Relaxed surfaces of NbFeTe2 (Pmna)

Miller indices refer to the conventional cell with roughly a = 7.9 Å, b = 7.4 Å, c = 6.2 Å. A slab's termination, or an adsorbate's site, needn't be the most stable one. Unless it was free, the lattice is the bulk crystal's, which may come from another functional.

A (010) slab (8 Fe, 8 Nb and 16 Te atoms), relaxed in r2SCAN:
32
Lattice="6.3827 0 0 0 8.0893 0 0 0 27.1129" pbc="T T F"
Te 1.596 2.022 7.392
Te 1.596 6.067 7.392
Te 4.846 0 8.057
Te 4.728 4.045 8.057
Fe 2.341 0 8.877
Fe 0.85 4.045 8.877
Nb 0.002 1.651 9.729
Nb 3.189 2.394 9.729
Nb 3.189 5.696 9.729
Nb 0.002 6.438 9.729
Fe 4.043 0 10.58
Fe 5.532 4.045 10.58
Te 1.541 0 11.397
Te 1.651 4.045 11.397
Te 4.787 2.022 12.065
Te 4.787 6.067 12.065
Te 1.596 2.022 15.048
Te 1.596 6.067 15.048
Te 4.842 0 15.715
Te 4.732 4.045 15.715
Fe 2.34 0 16.533
Fe 0.851 4.045 16.533
Nb 6.38 1.651 17.384
Nb 3.194 2.394 17.384
Nb 3.194 5.696 17.384
Nb 6.38 6.438 17.384
Fe 4.042 0 18.235
Fe 5.532 4.045 18.235
Te 1.537 0 19.056
Te 1.654 4.045 19.056
Te 4.787 2.022 19.721
Te 4.787 6.067 19.721
